Relaxed crystal structures

BiSb2Te4 (R-3m), relaxed in optB86b-vdW:
{"group": "R-3m", "cell": {"a": 4.533, "c": 38.658}, "sites": [["Bi", "3a", 0, 0, 0], ["Sb", "6c", 0, 0, 0.4294], ["Te", "6c", 0, 0, 0.1363], ["Te", "6c", 0, 0, 0.2868]]}

InSb2Te4 (R-3m), relaxed in optB86b-vdW:
{"group": "R-3m", "cell": {"a": 4.349, "c": 40.626}, "sites": [["In", "3a", 0, 0, 0], ["Sb", "6c", 0, 0, 0.4267], ["Te", "6c", 0, 0, 0.1354], ["Te", "6c", 0, 0, 0.2884]]}

SbTe2 (P-3m1), relaxed in optB86b-vdW:
{"group": "P-3m1", "cell": {"a": 4.438, "c": 5.581}, "sites": [["Sb", "1a", 0, 0, 0], ["Te", "2d", "1/3", "2/3", 0.3127]]}

GeSbTe3 (R3m), relaxed in optB86b-vdW:
{"group": "R3m", "cell": {"a": 4.138, "c": 30.228}, "sites": [["Ge", "3a", 0, 0, 0], ["Sb", "3a", 0, 0, 0.2018], ["Te", "3a", 0, 0, 0.3838], ["Te", "3a", 0, 0, 0.6005], ["Te", "3a", 0, 0, 0.8076]]}

Sb4AsTe7 (P-3m1), relaxed in optB86b-vdW:
{"group": "P-3m1", "cell": {"a": 4.364, "c": 22.825}, "sites": [["Sb", "2d", "1/3", "2/3", 0.1545], ["Sb", "2d", "1/3", "2/3", 0.4146], ["As", "1a", 0, 0, 0], ["Te", "1b", 0, 0, 0.5], ["Te", "2c", 0, 0, 0.2271], ["Te", "2d", "1/3", "2/3", 0.6598], ["Te", "2d", "1/3", "2/3", 0.9313]]}

BiSb4Te7 (P-3m1), relaxed in optB86b-vdW:
{"group": "P-3m1", "cell": {"a": 4.449, "c": 22.911}, "sites": [["Sb", "2d", "1/3", "2/3", 0.1679], ["Sb", "2d", "1/3", "2/3", 0.4174], ["Bi", "1a", 0, 0, 0], ["Te", "1b", 0, 0, 0.5], ["Te", "2c", 0, 0, 0.2372], ["Te", "2d", "1/3", "2/3", 0.6548], ["Te", "2d", "1/3", "2/3", 0.9194]]}

LiSb2Te4 (R-3m), relaxed in optB86b-vdW:
{"group": "R-3m", "cell": {"a": 4.21, "c": 40.458}, "sites": [["Li", "3a", 0, 0, 0], ["Sb", "6c", 0, 0, 0.4219], ["Te", "6c", 0, 0, 0.1326], ["Te", "6c", 0, 0, 0.2927]]}

InSb4Te7 (P-3m1), relaxed in optB86b-vdW:
{"group": "P-3m1", "cell": {"a": 4.316, "c": 23.859}, "sites": [["In", "1a", 0, 0, 0], ["Sb", "2d", "1/3", "2/3", 0.1605], ["Sb", "2d", "1/3", "2/3", 0.417], ["Te", "1b", 0, 0, 0.5], ["Te", "2c", 0, 0, 0.2327], ["Te", "2d", "1/3", "2/3", 0.6552], ["Te", "2d", "1/3", "2/3", 0.9225]]}

LiSb4Te7 (P-3m1), relaxed in optB86b-vdW:
{"group": "P-3m1", "cell": {"a": 4.241, "c": 23.735}, "sites": [["Li", "1a", 0, 0, 0], ["Sb", "2d", "1/3", "2/3", 0.1501], ["Sb", "2d", "1/3", "2/3", 0.4147], ["Te", "1b", 0, 0, 0.5], ["Te", "2c", 0, 0, 0.2248], ["Te", "2d", "1/3", "2/3", 0.6591], ["Te", "2d", "1/3", "2/3", 0.931]]}

SbTe (P-3m1), relaxed in optB86b-vdW:
{"group": "P-3m1", "cell": {"a": 4.328, "c": 23.858}, "sites": [["Sb", "2c", 0, 0, 0.1277], ["Sb", "2d", "1/3", "2/3", 0.2927], ["Sb", "2d", "1/3", "2/3", 0.5325], ["Te", "2c", 0, 0, 0.3647], ["Te", "2d", "1/3", "2/3", 0.0562], ["Te", "2d", "1/3", "2/3", 0.7895]]}
